Relaxed point defects in CaCuN (P42/mmc)

Each is one defect in a periodic cell, named by the atoms that it adds and removes. Nearby atoms may have rearranged, and its site needn't be the most stable one. Unless it was free, the lattice is the bulk crystal's, which may come from another functional.

N in place of one Cu atom (Ca16Cu15N17, charge +1, atomic moments summing to 0.6 μB), loosely relaxed in r2SCAN:
48
Lattice="0 7.3349 -6.7546 7.3349 0 -6.7546 -7.3349 0 -6.7546" pbc="T T T"
Ca 0.044 7.269 -18.536
Ca 0.035 3.717 -15.261
Ca 0.001 7.319 -15.207
Ca 3.673 7.291 -15.237
N 1.056 1.911 -13.629
N -0.192 1.802 -13.518
N -3.671 5.522 -13.523
Cu -1.837 5.472 -13.524
N -0.001 5.466 -13.521
Cu 1.839 5.495 -13.53
N 3.666 5.484 -13.525
Ca 3.662 3.593 -11.883
Ca -3.671 3.704 -11.813
Ca 0.039 3.718 -11.792
Ca 0.009 7.316 -11.837
Ca 3.664 7.29 -11.809
N -1.823 -0.001 -10.157
N 1.847 0.001 -10.151
Cu -1.798 1.833 -10.207
N -5.491 3.666 -10.151
N 1.845 3.663 -10.152
Cu 5.51 5.5 -10.154
Cu 1.832 1.833 -10.101
N -1.832 3.667 -10.146
N 5.501 3.667 -10.15
Cu -5.479 5.501 -10.136
Cu -1.823 5.5 -10.148
Cu 1.855 5.499 -10.144
N -1.821 7.334 -10.136
N 1.847 7.334 -10.148
Ca -0.001 3.67 -8.457
Ca 3.67 3.701 -8.478
Ca 0.044 7.277 -8.51
Ca -3.668 0.056 -8.412
Ca -3.68 3.585 -8.409
N -3.451 1.812 -6.775
N 0.113 1.826 -6.765
Cu 1.881 1.834 -6.779
N 3.661 1.825 -6.764
Cu -1.836 5.509 -6.771
N 0.004 5.535 -6.772
Cu 1.835 5.473 -6.771
Cu -1.689 1.834 -6.744
Cu 5.402 1.832 -6.745
Ca -3.661 0.053 -5.124
Ca 0.007 3.675 -5.082
Cu -1.792 1.834 -3.355
Cu 1.83 1.833 -3.43

Ca in place of one N atom (Ca17Cu16N15, charge +1), loosely relaxed in r2SCAN:
48
Lattice="0 7.3349 -6.7546 7.3349 0 -6.7546 -7.3349 0 -6.7546" pbc="T T T"
Ca 0.009 7.307 -18.563
N -1.804 7.316 -16.869
N 1.835 7.316 -16.836
Ca -0.089 4.375 -15.182
Ca -3.663 7.324 -15.163
Cu -1.78 2.13 -13.505
N -3.666 5.493 -13.472
N 3.67 5.505 -13.505
Cu 5.495 5.408 -13.369
Cu 1.846 5.607 -13.358
N 0.008 5.695 -13.358
Cu -5.485 5.45 -13.31
Cu -1.845 5.53 -13.308
Ca 3.599 3.666 -11.87
Ca -3.623 3.661 -11.82
Ca -0.002 3.701 -11.8
Ca -3.736 7.328 -11.846
Cu 5.141 1.825 -10.414
Cu -5.199 1.836 -10.328
Cu 1.949 5.504 -10.257
Cu 5.411 5.485 -10.251
Cu -1.869 1.837 -10.167
Cu 1.889 1.829 -10.156
Cu -5.444 5.476 -10.156
Cu -1.879 5.533 -10.152
N 5.556 3.617 -10.063
N -1.831 3.688 -10.075
N 1.815 3.68 -10.111
N -5.645 3.61 -9.953
Ca 3.703 0.009 -8.386
Ca 0.008 0.139 -8.39
Ca -0.007 3.529 -8.389
Ca -3.698 3.656 -8.388
Ca 3.679 3.671 -8.405
Ca 0.145 6.638 -8.449
Cu -5.572 1.561 -6.804
N -3.698 1.847 -6.734
N -0.005 1.834 -6.704
N 3.688 1.817 -6.737
Cu 1.85 1.804 -6.646
Cu -1.859 1.862 -6.623
N -0.004 5.317 -6.612
Ca 3.731 0.015 -5.104
Ca 0.007 0.071 -5.019
Ca 0.002 3.601 -5.023
N 1.81 0.028 -3.33
N -1.688 0.069 -3.191
Ca -0.093 1.836 -2.228

Ca in place of one N atom (Ca17Cu16N15, charge +2, atomic moments summing to 0.6 μB), relaxed in r2SCAN:
48
Lattice="0 7.3349 -6.7546 7.3349 0 -6.7546 -7.3349 0 -6.7546" pbc="T T T"
Ca 0.006 7.287 -18.526
N -1.825 7.305 -16.855
N 1.826 7.323 -16.842
Ca -0.052 4.34 -15.184
Ca -3.688 7.332 -15.162
Cu -1.729 1.957 -13.512
N -3.668 5.501 -13.488
N 3.667 5.501 -13.499
Cu 5.491 5.422 -13.367
Cu 1.844 5.582 -13.366
N 0.001 5.665 -13.359
Cu -5.488 5.432 -13.339
Cu -1.847 5.569 -13.339
Ca -3.597 3.678 -11.837
Ca -0.004 3.715 -11.771
Ca 3.601 3.675 -11.848
Ca -3.739 7.325 -11.839
Ca 3.734 7.329 -11.847
Cu -5.13 1.845 -10.38
Cu 5.127 1.822 -10.385
Cu -5.435 5.481 -10.154
Cu -1.898 5.522 -10.155
Cu 1.916 5.529 -10.214
Cu 5.42 5.472 -10.213
Cu -1.887 1.829 -10.147
Cu 1.89 1.838 -10.146
N -1.825 3.679 -10.086
N 1.825 3.697 -10.101
N -5.621 3.612 -9.986
N 5.586 3.602 -10.042
Ca 3.694 0.004 -8.395
Ca 0.002 0.135 -8.387
Ca -0.002 3.532 -8.387
Ca -3.693 3.661 -8.396
Ca 3.688 3.669 -8.407
Ca 0.058 6.662 -8.43
Cu -5.609 1.712 -6.76
N -3.739 1.839 -6.729
N -0.002 1.834 -6.694
N 3.736 1.828 -6.728
Cu -1.876 1.847 -6.635
Cu 1.873 1.821 -6.636
N -0.001 5.338 -6.604
Ca 0.001 0.047 -5.036
Ca 0.001 3.62 -5.034
N 1.75 0.064 -3.289
N -1.712 0.057 -3.23
Ca -0.006 1.834 -2.364

Cu in place of one N atom (Ca16Cu17N15, charge +2), loosely relaxed in r2SCAN:
48
Lattice="0 7.3349 -6.7546 7.3349 0 -6.7546 -7.3349 0 -6.7546" pbc="T T T"
Ca 0.011 7.274 -18.571
Ca -0.005 4.21 -15.367
Ca -3.658 7.32 -15.189
Ca 3.664 7.325 -15.186
Cu 0 1.834 -14.686
N -3.667 5.501 -13.492
N 3.668 5.501 -13.479
Cu -5.494 5.483 -13.432
Cu -1.84 5.521 -13.432
Cu 1.84 5.509 -13.435
Cu 5.495 5.495 -13.436
N -0.002 5.594 -13.449
Ca 3.691 3.644 -11.802
Ca -3.696 3.65 -11.808
Ca -0.01 3.73 -11.817
Cu -1.811 1.834 -10.223
Cu 1.81 1.833 -10.225
Cu -5.473 5.512 -10.168
Cu -1.863 5.49 -10.167
Cu 1.856 5.491 -10.2
Cu 5.479 5.511 -10.198
N -1.827 0.002 -10.138
N 1.841 0.002 -10.136
N -5.473 3.66 -10.145
N -1.841 3.664 -10.136
N 1.827 3.664 -10.141
N 5.472 3.663 -10.148
Cu -5.708 1.832 -9.85
Cu 5.707 1.835 -9.849
Ca 0.005 6.793 -8.612
Ca -0.001 0.081 -8.436
Ca 0.002 3.586 -8.437
Ca -3.666 3.676 -8.43
Ca 3.656 3.682 -8.434
Cu -5.44 1.836 -6.768
Cu -1.824 1.837 -6.754
N -0.001 1.834 -6.77
Cu 1.823 1.83 -6.754
Cu 5.44 1.832 -6.769
N -3.639 1.828 -6.718
N 3.638 1.841 -6.72
N 0.003 5.409 -6.693
Ca -3.638 0.018 -5.052
Ca -0.002 0.058 -5.06
Ca 0.001 3.61 -5.06
Ca 3.647 0.025 -5.047
N -1.863 0.007 -3.388
N 1.862 0.004 -3.395

Cu in place of one N atom (Ca16Cu17N15, charge -2), loosely relaxed in r2SCAN:
48
Lattice="0 7.3349 -6.7546 7.3349 0 -6.7546 -7.3349 0 -6.7546" pbc="T T T"
Ca -0.007 7.281 -18.534
N 1.842 7.324 -16.839
Ca 0.002 3.854 -15.354
Cu 0.028 1.802 -13.854
Cu -5.499 5.533 -13.491
N -3.668 5.504 -13.541
Cu -1.836 5.456 -13.497
N -0.002 5.543 -13.542
Cu 1.832 5.493 -13.497
N 3.669 5.507 -13.533
Cu 5.504 5.508 -13.497
Cu -2.031 1.935 -13.24
Cu 2.052 1.785 -13.141
Ca -3.711 3.677 -11.817
Ca 0.007 3.731 -11.771
Ca 3.703 3.668 -11.824
Ca -3.626 7.333 -11.821
Cu -1.856 1.844 -10.308
Cu 1.851 1.828 -10.337
N -5.516 3.673 -10.201
N 5.501 3.694 -10.186
Cu -5.472 5.51 -10.194
Cu -1.88 5.489 -10.199
Cu 1.892 5.476 -10.21
Cu 5.452 5.526 -10.195
N -1.829 7.325 -10.218
N 1.831 7.307 -10.207
N -1.847 3.677 -10.08
N -1.843 0.013 -10.048
N 1.837 3.66 -10.02
Ca -0.008 7.101 -8.632
Ca 0 0.034 -8.451
Ca -3.713 0.041 -8.44
Ca 3.688 0.03 -8.445
Ca -3.697 3.642 -8.439
Ca 0 3.625 -8.445
Ca 3.69 3.63 -8.441
N 0.004 1.829 -6.799
N 3.534 1.794 -6.8
N -3.527 1.874 -6.809
N 0.003 5.456 -6.784
Cu 1.779 1.821 -6.714
Cu -1.772 1.859 -6.721
Ca 0.003 0.014 -5.119
Ca 3.643 0.013 -5.078
Ca -0.008 3.656 -5.107
Cu 1.773 1.823 -3.353
Cu -1.78 1.842 -3.339

Cu in place of one N atom (Ca16Cu17N15, charge -1, atomic moments summing to 0.5 μB), loosely relaxed in r2SCAN:
48
Lattice="0 7.3349 -6.7546 7.3349 0 -6.7546 -7.3349 0 -6.7546" pbc="T T T"
Ca 0.001 7.256 -18.527
N 1.841 7.333 -16.852
Ca -0.01 3.82 -15.333
Cu 0.035 1.827 -13.706
Cu -5.498 5.529 -13.507
N -3.666 5.499 -13.539
Cu -1.834 5.463 -13.513
N 0 5.532 -13.536
Cu 1.832 5.491 -13.51
N 3.669 5.506 -13.537
Cu -2.062 1.917 -13.369
Cu 2.089 1.764 -13.2
Ca -3.703 3.671 -11.824
Ca -0.011 3.745 -11.771
Ca 3.701 3.685 -11.832
Ca -3.618 7.311 -11.818
Cu -1.853 1.834 -10.258
Cu 1.845 1.834 -10.319
N -5.513 3.678 -10.186
N 5.497 3.679 -10.173
Cu -5.474 5.511 -10.18
Cu -1.868 5.488 -10.167
Cu 1.867 5.495 -10.199
Cu 5.463 5.51 -10.185
N -1.824 7.321 -10.183
N 1.834 7.326 -10.177
N -1.842 0 -10.088
N -1.85 3.667 -10.096
N 1.831 3.671 -10.086
Ca 0.003 7.172 -8.583
Ca 0.001 0.026 -8.453
Ca 0 3.636 -8.454
Ca 3.661 3.642 -8.457
Ca -3.688 0.034 -8.443
Ca 3.672 0.02 -8.448
Ca -3.692 3.645 -8.441
N 0.004 1.83 -6.82
N 3.51 1.799 -6.785
N -3.503 1.873 -6.798
Cu -1.83 5.511 -6.763
N 0.002 5.467 -6.781
Cu 1.764 1.819 -6.702
Cu -1.757 1.857 -6.7
Ca 0.004 0.012 -5.113
Ca 3.647 0.002 -5.082
Ca -0.006 3.658 -5.109
Cu -1.801 1.833 -3.374
Cu 1.791 1.835 -3.381

One N vacancy (Ca36Cu36N35, charge +1), relaxed in r2SCAN:
107
Lattice="0 11.0023 -6.7546 11.0023 0 -6.7546 -11.0023 0 -6.7546" pbc="T T T"
Ca 0.008 10.92 -18.509
N -1.836 7.345 -16.887
Cu -1.836 9.174 -16.871
Cu 1.84 9.155 -16.869
N 1.833 10.992 -16.869
Ca -0.008 3.751 -15.265
Ca -3.672 7.333 -15.196
Ca 0 7.341 -15.199
Ca 3.673 7.33 -15.196
Cu -1.63 1.831 -13.509
Cu 1.63 1.836 -13.51
N -3.684 5.497 -13.509
Cu -1.853 5.478 -13.509
N -0.022 5.49 -13.509
Cu 1.81 5.475 -13.509
N 3.64 5.495 -13.509
Cu 5.473 5.479 -13.509
Cu -9.148 9.191 -13.509
N -7.317 9.173 -13.509
Cu -5.485 9.187 -13.509
N -3.649 9.168 -13.509
Cu -1.816 9.175 -13.509
N 0.022 9.162 -13.509
Cu 1.86 9.173 -13.509
N 3.694 9.167 -13.509
Cu 5.53 9.19 -13.509
N 7.363 9.175 -13.509
Ca -3.645 3.664 -11.817
Ca 3.635 3.66 -11.817
Ca -0.008 3.751 -11.753
Ca -7.33 7.337 -11.822
Ca -3.672 7.333 -11.822
Ca 0 7.34 -11.819
Ca 3.672 7.329 -11.823
Ca 7.33 7.34 -11.823
Cu 9.163 5.517 -10.15
N -5.499 0.003 -10.131
N -1.827 0.008 -10.113
Cu -5.502 1.835 -10.132
Cu -1.804 1.844 -10.147
Cu 1.804 1.825 -10.147
Cu 5.501 1.835 -10.131
N -5.504 3.667 -10.132
N -1.833 3.68 -10.114
N 1.827 3.661 -10.112
N 5.498 3.666 -10.131
Cu -9.167 5.498 -10.148
Cu -5.503 5.501 -10.127
Cu -1.839 5.517 -10.114
Cu 1.836 5.498 -10.115
Cu 5.499 5.501 -10.136
N -9.166 7.326 -10.132
N -5.501 7.336 -10.131
N -1.837 7.346 -10.132
N 1.837 7.326 -10.132
N 5.501 7.336 -10.132
Cu -5.5 9.171 -10.128
Cu -1.836 9.174 -10.148
Cu 1.839 9.155 -10.15
Cu 5.503 9.171 -10.137
N 1.833 10.992 -10.15
Ca 0.008 10.919 -8.51
Ca -7.358 0.004 -8.447
Ca -3.677 0.004 -8.441
Ca 0.005 0 -8.424
Ca 3.685 0.001 -8.441
Ca 7.366 0.008 -8.447
Ca -7.367 3.66 -8.447
Ca -3.684 3.667 -8.442
Ca -0.004 3.667 -8.424
Ca 3.677 3.663 -8.44
Ca 7.358 3.664 -8.447
Ca -3.672 7.341 -8.441
Ca 0.001 7.33 -8.445
Ca 3.673 7.337 -8.442
N -7.493 1.831 -6.754
Cu -5.593 1.837 -6.755
N -3.731 1.834 -6.755
Cu -1.864 1.835 -6.755
N 0 1.833 -6.755
Cu 1.864 1.83 -6.754
N 3.731 1.832 -6.754
Cu 5.593 1.83 -6.754
N 7.493 1.836 -6.755
N -3.694 5.502 -6.755
Cu -1.859 5.497 -6.755
N -0.021 5.508 -6.755
Cu 1.818 5.495 -6.754
N 3.651 5.501 -6.755
Cu 5.486 5.482 -6.754
Cu -1.809 9.194 -6.755
N 0.023 9.18 -6.755
Ca -7.358 0.004 -5.062
Ca -3.677 0.004 -5.068
Ca 0.004 0 -5.085
Ca 3.684 0.001 -5.068
Ca 7.366 0.007 -5.062
Ca -3.685 3.666 -5.068
Ca -0.005 3.667 -5.085
Ca 3.677 3.663 -5.068
Ca 0.001 7.33 -5.064
N -5.499 0.003 -3.378
N -1.828 0.008 -3.397
Cu -1.805 1.844 -3.362
Cu 1.804 1.826 -3.362
N -1.834 3.68 -3.396
N 1.827 3.661 -3.397

Ca in place of one Cu atom (Ca37Cu35N36, charge +1), relaxed in r2SCAN:
108
Lattice="0 11.0023 -6.7546 11.0023 0 -6.7546 -11.0023 0 -6.7546" pbc="T T T"
Ca -0.11 10.956 -18.572
N 1.828 10.984 -16.982
N -1.831 7.352 -16.886
Cu 1.828 9.146 -16.926
Cu -1.855 9.181 -16.859
Ca -0.091 3.662 -15.232
Ca 0.009 7.333 -15.208
Ca 3.661 7.336 -15.21
Ca -3.663 7.355 -15.191
Ca -3.674 10.999 -15.182
Ca -0.004 10.985 -15.207
Ca 3.666 10.986 -15.209
Ca 7.337 11 -15.183
Cu -1.844 5.522 -13.556
N -0.15 1.829 -13.487
Cu 1.84 5.435 -13.511
N -3.666 5.514 -13.497
N 0.002 5.488 -13.514
N 3.678 5.496 -13.516
Cu -5.485 9.143 -13.519
Cu -9.16 9.16 -13.488
N -7.323 9.152 -13.507
N -3.652 9.169 -13.5
Cu -1.818 9.154 -13.522
N 0.013 9.164 -13.515
Cu 1.842 9.162 -13.522
N 3.672 9.167 -13.516
Cu 5.503 9.155 -13.522
N 7.337 9.169 -13.501
Ca 1.828 2.444 -12.908
Ca -3.737 3.674 -11.81
Ca -0.331 3.779 -11.784
Ca 3.991 3.782 -11.786
Ca -7.327 7.311 -11.831
Ca -3.664 7.345 -11.815
Ca -0.01 7.345 -11.826
Ca 3.68 7.348 -11.826
Ca 7.335 7.346 -11.815
Ca -7.232 10.958 -11.818
Ca -3.636 10.996 -11.811
Ca 0.008 10.999 -11.818
Ca 3.654 10.999 -11.817
Ca 7.299 10.996 -11.81
N 1.83 3.599 -10.524
N -5.518 3.687 -10.157
Cu 1.829 5.438 -10.24
N 1.834 7.281 -10.16
N -5.522 0.018 -10.126
N -1.864 0.014 -10.11
N 5.524 0.014 -10.111
Cu -5.51 1.847 -10.138
Cu -1.884 1.847 -10.071
Cu 1.821 1.801 -10.129
Cu 5.546 1.847 -10.075
N -9.171 3.635 -10.069
N -1.918 3.691 -10.054
N 5.577 3.691 -10.054
Cu -9.174 5.471 -10.111
Cu -5.5 5.523 -10.125
Cu 5.548 5.533 -10.052
Cu 9.162 5.523 -10.125
N -9.168 7.308 -10.145
N -5.504 7.353 -10.132
N -1.831 7.356 -10.128
N 5.499 7.356 -10.128
Cu 1.827 9.134 -10.122
Cu -5.483 9.181 -10.105
Cu -1.823 9.188 -10.107
Cu 5.489 9.188 -10.108
N 1.83 10.972 -10.096
Cu -1.882 5.533 -10.048
Ca -7.251 3.665 -8.477
Ca -0.002 3.658 -8.466
Ca 3.665 3.656 -8.467
Ca 0.016 7.327 -8.453
Ca 3.655 7.328 -8.453
Ca -7.319 0.012 -8.415
Ca -3.692 3.667 -8.416
Ca 7.354 3.667 -8.417
Ca -3.669 7.356 -8.438
Cu -5.397 1.804 -6.766
Cu -1.79 1.831 -6.776
N 0.022 1.828 -6.774
Cu 1.829 1.833 -6.809
N 3.635 1.83 -6.775
Cu 5.448 1.824 -6.771
Cu 9.055 1.796 -6.766
Cu -5.48 5.525 -6.8
Cu -1.822 5.505 -6.791
N 0.011 5.477 -6.779
Cu 1.841 5.474 -6.79
N 3.671 5.477 -6.78
Cu 5.503 5.504 -6.792
Cu -1.832 9.146 -6.768
N 0.007 9.15 -6.753
N -7.196 1.828 -6.731
N -3.59 1.83 -6.727
N 7.247 1.832 -6.728
N -3.656 5.515 -6.744
Ca -3.603 3.674 -5.057
Ca 0.013 3.656 -5.078
Ca 3.648 3.656 -5.078
Ca -0.006 7.311 -5.075
N -1.821 0.017 -3.373
Cu -1.834 1.847 -3.384
N -1.825 3.686 -3.401
Cu 1.826 1.806 -3.336
Ca -0.02 0.012 -1.661

One Cu vacancy (Ca36Cu35N36, charge -1), relaxed in r2SCAN:
107
Lattice="0 11.0023 -6.7546 11.0023 0 -6.7546 -11.0023 0 -6.7546" pbc="T T T"
N -1.831 7.333 -16.886
Cu -1.826 9.17 -16.897
Cu 1.834 9.175 -16.895
N -1.831 11.001 -16.889
Ca 0.009 3.603 -15.157
Ca -3.667 7.335 -15.2
Ca 0.001 7.325 -15.197
Ca 3.667 7.327 -15.198
Ca 0 10.998 -15.206
Ca 3.666 10.998 -15.206
N -0.105 1.834 -13.509
Cu -5.496 5.509 -13.509
N -3.661 5.503 -13.509
Cu -1.825 5.508 -13.509
N 0.01 5.489 -13.509
Cu 1.838 5.523 -13.509
N 3.665 5.493 -13.51
Cu 5.5 5.507 -13.51
N -7.343 9.18 -13.509
Cu -5.508 9.161 -13.509
N -3.672 9.167 -13.509
Cu -1.836 9.16 -13.51
N -0.002 9.164 -13.509
Cu 1.832 9.161 -13.509
N 3.666 9.163 -13.509
Cu 5.5 9.159 -13.509
N 7.335 9.166 -13.509
Ca 0.007 0.062 -11.861
Ca 0.008 3.603 -11.861
Ca 3.661 3.605 -11.863
Ca -3.67 3.662 -11.823
Ca -7.336 7.345 -11.821
Ca -3.667 7.335 -11.819
Ca 0.001 7.325 -11.821
Ca 3.667 7.326 -11.821
Ca 7.335 7.335 -11.817
Ca 0 10.998 -11.813
Ca 3.666 10.997 -11.813
N 1.833 0.007 -10.152
N 1.836 3.66 -10.153
N -5.505 0.003 -10.127
Cu -5.497 1.836 -10.132
Cu -1.839 1.832 -10.131
Cu 1.834 1.834 -10.093
Cu 5.505 1.836 -10.132
N -9.167 3.66 -10.111
N -5.504 3.669 -10.13
N -1.83 3.665 -10.137
N 5.498 3.669 -10.134
N 9.172 3.665 -10.127
Cu -9.168 5.494 -10.123
Cu -5.509 5.5 -10.121
Cu -1.825 5.496 -10.146
Cu 1.834 5.494 -10.141
Cu 5.494 5.5 -10.143
Cu 9.178 5.496 -10.118
N -9.169 7.335 -10.132
N -5.504 7.338 -10.133
N -1.831 7.333 -10.133
N 1.834 7.334 -10.132
N 5.498 7.337 -10.132
Cu -5.51 9.175 -10.147
Cu -1.826 9.17 -10.122
Cu 1.834 9.175 -10.124
Cu 5.492 9.174 -10.118
N -1.832 11.001 -10.13
Ca 0.002 3.672 -8.452
Ca 3.668 3.672 -8.451
Ca -3.665 0.005 -8.442
Ca 7.331 0.004 -8.443
Ca -7.343 0.064 -8.402
Ca -7.341 3.605 -8.402
Ca -3.664 3.664 -8.442
Ca 7.333 3.662 -8.441
Ca -3.667 7.335 -8.447
Ca 0.001 7.344 -8.444
Ca 3.667 7.344 -8.443
N -7.231 1.833 -6.755
Cu -5.423 1.841 -6.755
N -3.584 1.834 -6.755
Cu -1.784 1.839 -6.755
N 0.027 1.834 -6.754
Cu 1.833 1.834 -6.754
N 3.64 1.834 -6.755
Cu 5.451 1.828 -6.754
N 7.251 1.834 -6.755
Cu 9.09 1.826 -6.754
N -3.666 5.504 -6.755
Cu -1.831 5.51 -6.755
N 0.003 5.506 -6.755
Cu 1.837 5.51 -6.755
N 3.672 5.507 -6.755
Cu 1.831 9.146 -6.755
Cu -1.831 9.164 -6.755
N 0.004 9.178 -6.754
Ca -3.666 0.005 -5.068
Ca 7.331 0.004 -5.067
Ca -7.343 0.064 -5.108
Ca -3.664 3.663 -5.067
Ca 0.002 3.672 -5.057
Ca 3.667 3.672 -5.059
Ca 0.001 7.343 -5.066
N -5.505 0.003 -3.383
N 1.833 0.007 -3.357
Cu -1.838 1.832 -3.378
Cu 1.835 1.834 -3.416
Ca 0.007 0.062 -1.648
